Relaxed crystal structures

WMoO6 (P21), relaxed in r2SCAN+U:
{"group": "P2_1", "cell": {"a": 5.283, "b": 5.167, "c": 7.744, "beta": 91.68}, "sites": [["Mo", "2a", 0.2417, 0.2703, 0.9588], ["W", "2a", 0.2466, 0.2327, 0.4618], ["O", "2a", 0.4602, 0.5288, 0.9622], ["O", "2a", 0.9527, 0.447, 0.9613], ["O", "2a", 0.2465, 0.315, 0.2435], ["O", "2a", 0.4704, 0.9612, 0.4644], ["O", "2a", 0.9624, 0.0268, 0.4644], ["O", "2a", 0.249, 0.1676, 0.7456]]}

MoO3 (P212121), relaxed in r2SCAN+U:
{"group": "P2_12_12_1", "cell": {"a": 5.271, "b": 5.123, "c": 7.811}, "sites": [["Mo", "4a", 0.2448, 0.0203, 0.2049], ["O", "4a", 0.4659, 0.2822, 0.2099], ["O", "4a", 0.9563, 0.2042, 0.2095], ["O", "4a", 0.2393, 0.081, 0.4953]]}

WMoO6 (P21/c), relaxed in r2SCAN+U:
{"group": "P2_1/c", "cell": {"a": 7.273, "b": 7.526, "c": 10.536, "beta": 132.46}, "sites": [["Mo", "4e", 0.0376, 0.0305, 0.2894], ["W", "4e", 0.4646, 0.5312, 0.7157], ["O", "4e", 0.0076, 0.2408, 0.7926], ["O", "4e", 0.2164, 0.0362, 0.2162], ["O", "4e", 0.217, 0.0379, 0.7181], ["O", "4e", 0.281, 0.5474, 0.4943], ["O", "4e", 0.2898, 0.5185, 0.0038], ["O", "4e", 0.4804, 0.7396, 0.2719]]}

WMoO6 (P3), relaxed in r2SCAN+U:
{"group": "P3", "cell": {"a": 7.371, "c": 7.611}, "sites": [["Mo", "3d", 0.4578, -0.0036, 0.03], ["W", "3d", 0.5291, 0.0032, 0.5297], ["O", "3d", 0.4222, 0.2146, 0.0285], ["O", "3d", 0.2151, 0.4214, 0.9842], ["O", "3d", 0.4775, 0.9619, 0.257], ["O", "3d", 0.4251, 0.2083, 0.4846], ["O", "3d", 0.2091, 0.4257, 0.5266], ["O", "3d", 0.5222, 0.0373, 0.7592]]}
